Relaxed structures: In0.1875Al0.125Ga0.6875As/In0.0625Al0.875Ga0.0625As0.8125Sb0.1875 on GaAs(001)

Each layer is strained to the substrate's lattice, and an alloy is one quasirandom cell.

Bulk In0.0625Al0.875Ga0.0625As0.8125Sb0.1875, strained in its (001) plane (14 Al, 13 As, 1 Ga, 1 In and 3 Sb atoms), relaxed in r2SCAN+rVV10:
32
Lattice="7.9917 0 0 0 7.9917 0 0 0 11.8131" pbc="T T T"
Al 4.009 4 0.666
Al 4.009 7.986 0.669
Al 7.969 0.086 0.798
Ga 7.97 3.936 0.775
As 2.04 4.071 2.096
As 2.039 7.912 2.099
As 5.938 0.015 2.189
As 5.94 3.982 2.183
In 2.092 1.998 3.638
Al 5.884 2 3.627
Al 2.098 5.991 3.602
Al 5.899 5.992 3.612
Sb 0.009 5.992 5.161
As 3.996 5.991 5.163
As 4.094 1.997 5.252
Sb 7.901 1.997 5.255
Al 4.01 3.995 6.634
Al 4.011 7.989 6.634
Al 7.988 4.021 6.851
Al 7.988 7.964 6.85
As 2.064 0.018 8.156
As 5.935 0.01 8.171
As 2.065 3.974 8.155
As 5.933 3.982 8.169
Al 2.118 5.991 9.543
Al 5.874 5.99 9.537
Al 2.02 1.998 9.633
Al 5.975 1.998 9.632
Sb 7.979 6.005 11.043
As 3.999 1.996 11.075
As 7.991 1.997 11.075
As 4.008 5.993 11.066

A superlattice of the two layers (22 Al, 43 As, 19 Ga, 7 In and 5 Sb atoms), relaxed in r2SCAN:
96
Lattice="7.9917 0 0 0 7.9917 0 0 0 35.1557" pbc="T T T"
Ga 4.016 4.031 0.718
In 4.016 7.947 0.713
Ga 7.984 4.031 0.847
In 7.984 7.95 0.915
As 2.02 4.009 2.197
As 5.982 4.032 2.23
As 2.061 7.985 2.416
As 5.939 7.97 2.448
Ga 2.005 2.057 3.704
Ga 5.991 2.058 3.707
Ga 2.004 5.94 3.72
Ga 5.99 5.941 3.762
As 0.003 2.009 5.138
As 3.997 2.11 5.1
As 3.987 5.889 5.125
As 0.01 5.985 5.161
Al 0.003 0.004 6.59
In 3.991 0.009 6.612
Ga 0.004 3.994 6.567
Ga 3.993 3.994 6.607
As 1.989 3.984 7.992
As 6.003 3.994 7.987
As 1.893 0 8.13
As 6.095 0.002 8.123
Al 1.979 2.041 9.464
Ga 6.012 2.049 9.466
Ga 1.98 5.936 9.459
Ga 6.011 5.942 9.462
As 3.991 2.09 10.843
As 3.995 5.907 10.849
As 0.005 2.114 10.88
As 0 5.884 10.885
In 0.003 0.006 12.371
In 3.991 0.007 12.382
Ga 0.001 3.995 12.407
Ga 3.994 3.994 12.365
As 2.002 3.995 13.824
As 5.987 3.988 13.809
As 1.989 0.004 14.005
As 6 0.014 13.987
Ga 1.991 2.043 15.324
Ga 5.998 2.044 15.318
Ga 1.992 5.951 15.314
Ga 5.997 5.953 15.269
As 3.998 2.023 16.723
As 4.018 5.968 16.683
As 7.965 5.971 16.715
As 7.986 2.025 16.762
Al 4.012 4.012 18.12
Al 4.013 7.975 18.073
Al 7.965 7.972 18.137
Ga 7.965 4.02 18.181
As 2.026 4.095 19.506
As 2.024 7.886 19.467
As 5.952 4.003 19.602
As 5.956 7.985 19.566
In 2.061 1.985 20.994
Al 5.902 1.99 20.993
Al 2.102 6.001 21.005
Al 5.893 6.002 21.019
Sb 0.009 5.996 22.55
As 4.085 1.994 22.592
Sb 7.896 1.994 22.64
As 3.994 5.996 22.558
Al 4.009 0.01 23.998
Al 4.009 3.983 23.997
Al 7.988 4.021 24.225
Al 7.988 7.965 24.228
As 2.066 0.021 25.515
As 5.931 0.013 25.528
As 2.066 3.972 25.52
As 5.931 3.979 25.533
Al 2.12 5.996 26.895
Al 5.871 5.995 26.89
Al 2.02 1.992 26.987
Al 5.974 1.992 26.986
As 3.999 1.986 28.419
As 7.99 1.983 28.419
As 4.007 6.003 28.414
Sb 7.979 6.017 28.391
Al 4.008 3.997 29.796
Al 4.007 7.989 29.84
Ga 7.971 3.929 29.905
Al 7.97 0.089 29.974
As 2.04 4.059 31.211
As 5.94 3.978 31.295
As 2.043 7.923 31.278
As 5.933 0.023 31.365
Al 2.099 5.959 32.723
Al 5.901 5.964 32.737
In 2.107 2.026 32.803
Al 5.874 2.033 32.775
Sb 0.011 5.927 34.261
As 3.996 5.895 34.258
As 4.105 2.089 34.417
Sb 7.895 2.06 34.382
